Relaxed point defects in TlIn3Dy4Se8 (P-6m2)

Each is one defect in a periodic cell, named by the atoms that it adds and removes. Nearby atoms may have rearranged, and its site needn't be the most stable one. Unless it was free, the lattice is the bulk crystal's, which may come from another functional.

One interstitial H atom (Dy32HIn24Se64Tl8, charge +1), loosely relaxed in r2SCAN+rVV10:
129
Lattice="2.0432 10.617 0 -10.2162 3.539 0 2.0432 -3.539 30.9164" pbc="T T T"
Se -4.088 2.362 2.279
Se -0.006 2.361 2.279
Se -6.131 5.901 2.273
Se -2.045 5.897 2.28
Se -8.173 9.441 2.277
Se -4.088 9.441 2.278
Se -0.004 9.438 2.277
Se -6.135 12.977 2.277
Dy -0.006 0 3.866
Dy -6.134 3.541 3.861
Dy -2.048 3.539 3.872
Dy -8.175 7.08 3.86
Dy -4.088 7.08 3.863
Dy -0.001 7.079 3.867
Dy -6.131 10.619 3.867
Dy -2.046 10.62 3.868
Se -2.047 1.179 5.493
Se -8.178 4.72 5.481
Se -4.098 4.724 5.495
Se -0.002 4.717 5.489
Se -6.129 8.257 5.49
Se -2.046 8.258 5.483
Se 2.043 8.257 5.495
Se -4.093 11.803 5.487
In -8.177 9.425 7.649
In -8.169 2.372 7.713
In -4.114 2.354 7.68
In 0.002 2.35 7.69
In -6.166 5.904 7.651
In -2.049 5.926 7.695
In -0.023 9.424 7.689
In -4.062 9.463 7.726
Se -4.128 4.738 9.95
Se -2.055 1.161 9.96
Se -8.218 4.735 10.033
Se 0.002 4.715 9.96
Se 2.032 8.211 9.953
Se -6.083 8.294 9.952
Se -2.05 8.262 9.995
Se -4.088 11.813 9.997
Dy -2.115 3.563 11.445
Dy -0.051 -0.108 11.51
Dy -8.097 7.162 11.508
Dy -6.158 3.556 11.606
Dy -4.082 7.083 11.598
Dy -0.018 7.054 11.594
Dy -6.12 10.631 11.596
Dy -2.045 10.627 11.599
Se 0.127 2.294 13.203
Se -8.211 2.38 13.198
Se -4.056 2.392 13.177
Se -2.048 5.836 13.178
Se -6.151 5.929 13.193
Se 2.05 5.901 13.193
Se -4.081 9.444 13.221
Se -0.008 9.416 13.198
H -1.005 3.08 13.77
In -4.087 4.714 15.382
In -2.055 8.23 15.436
In -6.141 8.256 15.41
In 2.046 8.28 15.365
In -6.133 1.192 15.451
In -2.115 1.096 15.735
In -8.09 4.692 15.67
In 0.05 4.846 15.773
Se -8.172 2.365 17.717
Se -4.077 2.359 17.716
Se 0.002 2.361 17.71
Se -6.129 5.9 17.723
Se -2.032 5.893 17.723
Se 2.039 5.902 17.731
Se -4.081 9.443 17.695
Se -0.001 9.436 17.721
Dy -4.096 -0.004 19.344
Dy -6.128 3.542 19.346
Dy -4.086 7.09 19.33
Dy -6.115 10.62 19.332
Dy 0.002 -0.009 19.357
Dy -2.048 3.538 19.361
Dy 2.054 3.539 19.359
Dy -0.001 7.08 19.366
Se -6.133 1.18 20.938
Se -2.044 1.176 20.939
Se 2.046 1.177 20.941
Se -4.085 4.728 20.935
Se 0.001 4.717 20.944
Se -6.122 8.264 20.933
Se -2.052 8.258 20.942
Se 2.053 8.256 20.94
In -2.045 -1.182 23.21
In -8.173 2.356 23.213
In -4.088 2.359 23.207
In -0.002 2.352 23.214
In -6.128 5.897 23.212
In -2.048 5.896 23.212
In 2.046 5.895 23.216
In -4.09 9.438 23.212
Se -6.13 1.18 25.42
Se -2.045 1.179 25.421
Se 2.043 1.179 25.42
Se -4.088 4.718 25.421
Se -0.001 4.718 25.419
Se -6.131 8.257 25.422
Se -2.045 8.258 25.419
Se 2.042 8.257 25.42
Dy -4.088 -0.001 27.038
Dy 0 0.001 27.038
Dy -6.131 3.539 27.038
Dy -2.043 3.539 27.038
Dy 2.042 3.538 27.038
Dy -4.086 7.078 27.038
Dy -0.002 7.077 27.037
Dy -6.129 10.618 27.038
Se -2.043 -1.18 28.631
Se 2.043 -1.18 28.633
Se -4.086 2.359 28.632
Se -0.001 2.359 28.632
Se -6.129 5.898 28.632
Se -2.043 5.898 28.632
Se 2.043 5.899 28.631
Se -4.087 9.437 28.633
Tl 0 -2.358 30.907
Tl -6.13 1.182 30.908
Tl -2.042 1.181 30.907
Tl 2.044 1.181 30.909
Tl -4.085 4.721 30.907
Tl 0 4.719 30.908
Tl -6.13 8.259 30.907
Tl -2.042 8.26 30.908

One interstitial H atom (Dy32HIn24Se64Tl8, atomic moments summing to 0.6 μB), relaxed in r2SCAN+rVV10:
129
Lattice="2.0432 10.617 0 -10.2162 3.539 0 2.0432 -3.539 30.9164" pbc="T T T"
Tl -2.042 1.18 0.001
Tl -8.171 4.72 0
Tl -4.086 4.721 0.001
Tl 0.001 4.72 0.001
Tl -6.129 8.259 0.001
Tl -2.043 8.26 0
Tl -8.172 11.798 0.001
Tl -4.087 11.798 0
Se -4.09 2.358 2.277
Se 0.001 2.358 2.278
Se -6.129 5.9 2.278
Se -2.045 5.902 2.278
Se -8.174 9.438 2.279
Se -4.088 9.438 2.281
Se 0.001 9.438 2.278
Se -6.131 12.976 2.281
Dy -0.003 0 3.882
Dy -6.131 3.542 3.879
Dy -2.045 3.538 3.873
Dy -8.173 7.077 3.879
Dy -4.088 7.078 3.882
Dy -0.001 7.079 3.879
Dy -6.132 10.615 3.882
Dy -2.042 10.615 3.88
Se -2.046 1.184 5.489
Se -8.176 4.72 5.495
Se -4.084 4.715 5.488
Se -0.005 4.716 5.485
Se -6.133 8.255 5.496
Se -2.043 8.254 5.494
Se 2.04 8.255 5.496
Se -4.085 11.799 5.486
In -8.166 2.356 7.724
In -6.11 5.881 7.723
In -8.191 9.421 7.718
In -4.078 9.446 7.732
In -0.007 9.454 7.729
In -4.078 2.367 7.761
In -0.017 2.368 7.751
In -2.046 5.878 7.761
Se -2.044 1.207 10.006
Se -8.168 4.72 9.954
Se -4.047 4.693 10.018
Se -0.017 4.698 10.014
Se 2.044 8.239 9.957
Se -6.119 8.265 9.954
Se -2.032 8.264 9.962
Se -4.082 11.799 9.968
Dy 0.003 -0.025 11.543
Dy -6.133 3.539 11.585
Dy -8.144 7.084 11.558
Dy -4.08 7.081 11.567
Dy 0.001 7.073 11.583
Dy -6.123 10.618 11.577
Dy -2.043 10.618 11.582
Dy -2.023 3.533 11.721
Se -8.179 2.347 13.188
Se -4.149 2.329 13.212
Se 0.158 2.258 13.215
Se -6.109 5.907 13.189
Se 2.061 5.9 13.188
Se -2.057 5.994 13.209
Se -4.086 9.439 13.197
Se 0.01 9.431 13.184
H -1.376 3.277 13.84
In -4.029 4.685 15.33
In 2.038 8.26 15.336
In -6.164 1.165 15.418
In -6.143 8.248 15.406
In -2.043 8.297 15.407
In -2.078 1.193 15.606
In -8.092 4.68 15.581
In -0.056 4.748 15.607
Se -8.172 2.365 17.722
Se -4.079 2.356 17.713
Se 0.004 2.359 17.705
Se -6.128 5.897 17.716
Se -2.032 5.896 17.712
Se 2.035 5.892 17.709
Se -4.087 9.44 17.711
Se 0.005 9.449 17.715
Dy -4.088 -0.004 19.324
Dy -0.001 -0.008 19.337
Dy -6.127 3.541 19.327
Dy -2.048 3.54 19.338
Dy 2.054 3.544 19.33
Dy -4.085 7.082 19.314
Dy 0.007 7.082 19.324
Dy -6.13 10.614 19.315
Se -6.134 1.177 20.934
Se -2.043 1.18 20.941
Se 2.045 1.181 20.937
Se -4.085 4.724 20.937
Se 0.002 4.721 20.935
Se -6.124 8.259 20.933
Se -2.045 8.253 20.934
Se 2.047 8.256 20.939
In -2.045 -1.183 23.183
In -8.171 2.357 23.18
In -4.089 2.358 23.182
In -0.001 2.36 23.184
In -6.13 5.898 23.187
In -2.043 5.898 23.178
In 2.044 5.895 23.188
In -4.085 9.438 23.178
Se -6.131 1.179 25.422
Se -2.045 1.178 25.421
Se 2.042 1.18 25.421
Se -4.088 4.719 25.423
Se 0 4.719 25.422
Se -6.132 8.257 25.423
Se -2.044 8.257 25.421
Se 2.042 8.257 25.423
Dy -4.088 -0.001 27.035
Dy 0 0.001 27.036
Dy -6.131 3.539 27.036
Dy -2.043 3.538 27.035
Dy 2.042 3.538 27.037
Dy -4.086 7.079 27.036
Dy -0.002 7.078 27.036
Dy -6.13 10.618 27.036
Se -2.042 -1.179 28.633
Se 2.043 -1.18 28.634
Se -4.086 2.36 28.632
Se 0 2.359 28.635
Se -6.129 5.899 28.633
Se -2.044 5.897 28.634
Se 2.043 5.898 28.633
Se -4.087 9.438 28.634
